Relaxed surfaces of MgOs2O6 (R3)

Miller indices refer to the conventional cell with roughly a = 5.0 Å, c = 13.4 Å. A slab's termination, or an adsorbate's site, needn't be the most stable one. Unless it was free, the lattice is the bulk crystal's, which may come from another functional.

A (01-15) slab (5 Mg, 30 O and 10 Os atoms, net moment 1 μB), relaxed in r2SCAN with the first 16 atoms held:
45
Lattice="5.1035 0 0 2.5517 8.6072 0 0 0 25.4877" pbc="T T F"
Mg 2.552 7.861 10.816
Os 2.552 4.473 10.908
O 6.718 6.162 11.163
O 0.535 1.308 11.439
O 4.157 5.171 11.762
Os 5.103 6.893 12.063
O 6.144 8.468 12.313
O 1.883 3.782 12.602
O 3.528 7.675 12.793
Mg 5.103 4.078 13.103
Os 5.103 0.691 13.194
O 4.167 2.38 13.449
O 5.638 6.132 13.725
O 1.606 1.388 14.049
Os 2.552 3.11 14.349
O 3.592 4.686 14.6
O 5.946 7.658 7.124
O 6.43 4.824 7.36
Os 1.99 6.34 7.902
O 3.368 7.472 8.054
O 4.281 2.629 8.155
Mg 2.404 3.272 8.336
Os 5.07 8.249 8.646
O 1.633 1.379 8.78
O 3.038 5.145 9.152
O 4.105 0.377 9.52
Os 5.027 2.092 9.729
O 6.173 3.622 9.971
O 4.456 7.611 10.341
O 3.59 2.89 10.645
Mg 5.116 8.293 14.469
O 7.023 8.598 14.91
O 6.075 3.86 15.116
Os 5.06 5.465 15.569
O 4.128 7.226 15.781
O 3.241 2.324 15.95
O 6.679 6.131 16.372
Os 2.47 7.883 16.751
O 4.424 4.856 17.141
O 3.445 0.148 17.34
O 0.782 0.936 17.314
Os 2.408 1.672 17.452
Mg 2.605 5.098 17.758
O 2.235 3.227 18.311
O 2.947 7.021 18.254

A (01-15) slab (10 Mg, 60 O and 20 Os atoms, net moment 1.5 μB), relaxed in r2SCAN with the first 34 atoms held:
90
Lattice="5.1035 0 0 0 17.2144 0 0 0 25.8111" pbc="T T F"
O 3.528 5.591 10.83
O 0.976 14.198 10.83
Mg 0 1.994 11.14
Mg 2.552 10.601 11.14
Os 2.552 7.214 11.231
Os 0 15.821 11.231
O 4.167 0.295 11.487
O 1.615 8.902 11.487
O 0.535 4.048 11.762
O 3.087 12.655 11.762
O 4.157 7.911 12.086
O 1.606 16.518 12.086
Os 2.552 1.026 12.386
Os 0 9.633 12.386
O 3.592 2.601 12.637
O 1.041 11.209 12.637
O 1.883 6.522 12.925
O 4.435 15.129 12.925
O 0.976 1.808 13.116
O 3.528 10.415 13.116
Mg 0 6.819 13.426
Mg 2.552 15.426 13.426
Os 0 3.431 13.518
Os 2.552 12.038 13.518
O 4.167 5.12 13.773
O 1.615 13.727 13.773
O 3.087 0.266 14.049
O 0.535 8.873 14.049
O 1.606 4.128 14.372
O 4.157 12.735 14.372
Os 2.552 5.851 14.672
Os 0 14.458 14.672
O 3.592 7.426 14.923
O 1.041 16.033 14.923
O 4.843 15.849 7.228
O 2.97 3.35 7.336
O 2.1 7.097 7.315
Mg 2.642 5.252 7.851
O 0.88 9.636 7.988
Os 4.941 0.178 8.106
Os 2.413 8.649 8.109
O 0.896 1.653 8.192
O 3.453 10.174 8.248
O 3.291 0.815 8.325
O 4.493 5.454 8.44
O 1.859 13.91 8.389
Mg 0.004 14.457 8.683
Os 2.502 2.515 8.871
Os 5.03 10.978 8.971
O 4.192 12.709 9.129
O 1.588 4.199 9.236
O 0.656 16.531 9.547
O 3.238 7.942 9.562
O 4.141 3.1 9.805
O 1.586 11.653 9.768
Os 2.513 13.416 10.021
Os 5.071 4.911 10.069
O 3.624 15.016 10.222
O 1.005 6.429 10.449
O 4.429 10.291 10.636
O 1.92 1.713 10.659
Mg 2.508 2.424 14.721
Mg 0.006 11.02 14.811
O 4.382 2.722 15.207
O 1.916 11.343 15.231
O 0.944 6.58 15.409
O 3.587 15.257 15.608
Os 5.041 8.189 15.892
Os 2.493 16.896 15.917
O 1.552 1.391 16.076
O 4.104 9.943 16.106
O 3.181 5.157 16.338
O 0.662 13.767 16.353
O 1.574 8.816 16.655
O 4.158 0.337 16.765
Os 4.994 2.101 16.925
Os 2.433 10.562 17.07
Mg 5.029 15.816 17.238
O 4.4 7.583 17.465
O 1.772 16.371 17.5
O 3.408 2.892 17.565
O 0.836 11.4 17.595
O 3.265 12.19 17.736
Os 2.364 4.394 17.796
Os 4.888 12.914 17.789
O 0.839 3.387 17.94
Mg 2.561 7.781 18.059
O 1.987 5.964 18.544
O 2.898 9.694 18.568
O 4.709 14.466 18.64

A (0001) slab (6 Mg, 36 O and 12 Os atoms), relaxed in r2SCAN with the first 24 atoms held:
54
Lattice="5.1035 0 0 0 8.8395 0 0 0 27.7369" pbc="T T F"
O 0.535 1.436 11.642
O 3.528 3.238 11.642
O 1.041 4.165 11.642
O 3.087 5.856 11.642
O 0.976 7.658 11.642
O 3.592 8.585 11.642
Os 0 0 12.825
Os 2.552 4.42 12.825
O 1.606 0.155 13.917
O 4.167 1.313 13.917
O 1.883 2.952 13.917
O 4.157 4.574 13.917
O 1.615 5.733 13.917
O 4.435 7.372 13.917
Mg 0 2.946 14.499
Mg 2.552 7.366 14.499
Os 2.552 1.473 15.065
Os 0 5.893 15.065
O 0.976 1.765 16.095
O 3.592 2.692 16.095
O 0.535 4.382 16.095
O 3.528 6.185 16.095
O 1.041 7.112 16.095
O 3.087 8.802 16.095
O 2.667 1.388 6.814
O 4.496 6.622 6.944
O 1.101 4.582 7.425
Os 0.094 5.762 8.213
Os 2.611 1.536 8.474
O 1.878 0.015 9.419
O 4.25 1.51 9.448
O 1.603 2.797 9.445
O 4.392 4.387 9.402
O 4.12 7.158 9.442
O 1.562 6.106 9.47
Mg 2.542 4.484 10.043
Mg 0.02 8.707 10.074
Os 0 2.943 10.631
Os 2.581 7.371 10.586
Os 0.214 8.724 17.229
Os 5.089 3.049 17.324
Os 2.543 7.32 17.384
O 4.495 1.373 18.208
O 4.233 7.454 18.342
O 1.604 3.108 18.373
O 1.783 5.932 18.443
O 4.194 4.225 18.47
O 1.738 8.74 18.505
Mg 2.684 1.545 18.97
Mg 5.064 5.882 19.261
Os 2.498 4.396 19.767
O 2.95 2.818 20.462
O 3.482 5.677 20.458
O 0.96 4.677 20.579

A (0001) slab (6 Mg, 36 O and 12 Os atoms, net moment 2 μB), relaxed in r2SCAN with the first 24 atoms held:
54
Lattice="5.1035 0 0 0 8.8395 0 0 0 27.7369" pbc="T T F"
O 0.535 1.436 11.642
O 3.528 3.238 11.642
O 1.041 4.165 11.642
O 3.087 5.856 11.642
O 0.976 7.658 11.642
O 3.592 8.585 11.642
Os 0 0 12.825
Os 2.552 4.42 12.825
O 1.606 0.155 13.917
O 4.167 1.313 13.917
O 1.883 2.952 13.917
O 4.157 4.574 13.917
O 1.615 5.733 13.917
O 4.435 7.372 13.917
Mg 0 2.946 14.499
Mg 2.552 7.366 14.499
Os 2.552 1.473 15.065
Os 0 5.893 15.065
O 0.976 1.765 16.095
O 3.592 2.692 16.095
O 0.535 4.382 16.095
O 3.528 6.185 16.095
O 1.041 7.112 16.095
O 3.087 8.802 16.095
O 2.666 1.387 6.813
O 4.497 6.625 6.945
O 1.101 4.583 7.424
Os 0.096 5.763 8.213
Os 2.611 1.535 8.474
O 1.878 0.014 9.418
O 4.251 1.512 9.447
O 1.604 2.796 9.445
O 4.393 4.388 9.402
O 4.12 7.159 9.442
O 1.562 6.104 9.471
Mg 2.543 4.483 10.043
Mg 0.02 8.71 10.074
Os 0 2.944 10.63
Os 2.581 7.37 10.585
Os 0.022 8.757 17.191
Os 5.065 3.057 17.328
Os 2.615 7.273 17.371
O 4.402 1.414 18.249
O 1.535 3.102 18.41
O 4.194 4.293 18.435
O 4.291 7.462 18.4
O 1.646 8.717 18.356
O 1.863 5.902 18.484
Mg 2.564 1.507 18.946
Mg 0.012 5.887 19.296
Os 2.548 4.406 19.756
O 3.037 2.822 20.381
O 3.547 5.628 20.542
O 1.035 4.737 20.604

A (01-12) slab (3 Mg, 18 O and 6 Os atoms, net moment 0.2 μB), relaxed in r2SCAN with the first 9 atoms held:
27
Lattice="5.1035 0 0 0 5.339 0 0 0 24.0841" pbc="T T F"
O 4.435 0.293 10.876
O 3.087 2.898 10.885
Mg 2.552 0.775 11.201
O 1.615 4.728 12.242
O 1.041 1.965 12.294
Os 0 0.434 12.742
Os 2.552 3.092 12.735
O 3.528 1.454 13.067
O 4.157 4.088 13.208
O 0.486 5.263 7.26
O 1.906 2.654 7.363
Mg 0.079 3.306 7.514
O 4.228 1.887 8.514
O 3.61 4.412 8.627
Os 0.061 0.239 9.006
Os 2.571 2.912 9.021
O 1.63 1.233 9.543
O 1.02 3.956 9.486
O 1.846 3.211 14.507
O 0.659 0.398 14.592
Mg 0.002 3.711 14.913
O 4.213 2.343 16.083
O 3.736 4.924 16.227
Os 0.171 0.755 16.372
Os 2.604 3.403 16.463
O 1.603 1.844 16.897
O 1.107 4.494 16.874

A (2-1-13) slab (5 Mg, 30 O and 10 Os atoms, net moment 2 μB), relaxed in r2SCAN with the first 18 atoms held:
45
Lattice="5.339 0 0 2.4392 8.4963 0 0 0 25.3933" pbc="T T F"
O 5.171 0.215 10.985
O 6.706 5.578 10.977
O 6.067 2.851 11.217
Os 2.413 3.906 11.227
O 3.944 5.038 11.179
Mg 2.754 6.873 11.508
O 3.432 2.345 11.618
O 4.877 7.493 11.562
Os 5.071 1.61 12.34
O 1.367 0.979 13.191
O 2.271 4.113 13.199
O 3.944 0.439 13.393
O 3.167 6.749 13.431
Os 4.852 7.804 13.441
Mg 2.754 2.275 13.722
O 4.877 2.894 13.775
O 5.872 6.243 13.832
Os 2.171 5.508 14.554
O 2.084 2.964 6.573
Os 2.463 2.256 8.045
O 1.421 0.806 8.323
O 4.224 1.654 8.753
O 5.306 4.884 8.841
O 6.071 7.504 9.063
Os 7.67 8.46 9.084
O 2.788 3.611 9.312
O 3.415 6.919 9.398
Mg 4.789 3.268 9.756
Os 5.102 6.214 10.05
O 3.86 5.054 15.338
O 6.418 4.312 15.537
O 4.987 8.149 15.56
O 3.044 2.359 15.706
Os 4.795 3.39 15.685
O 2.359 6.91 15.832
O 5.587 1.575 16.155
Mg 4.153 6.569 16.727
Os 6.747 8.227 16.814
Os 2.06 1.207 16.969
O 4.532 3.887 17.452
O 5.874 6.905 17.682
O 3.207 8.279 17.709
O 3.641 1.032 18.109
O 1.575 2.388 18.283
Mg 5.03 2.34 18.397
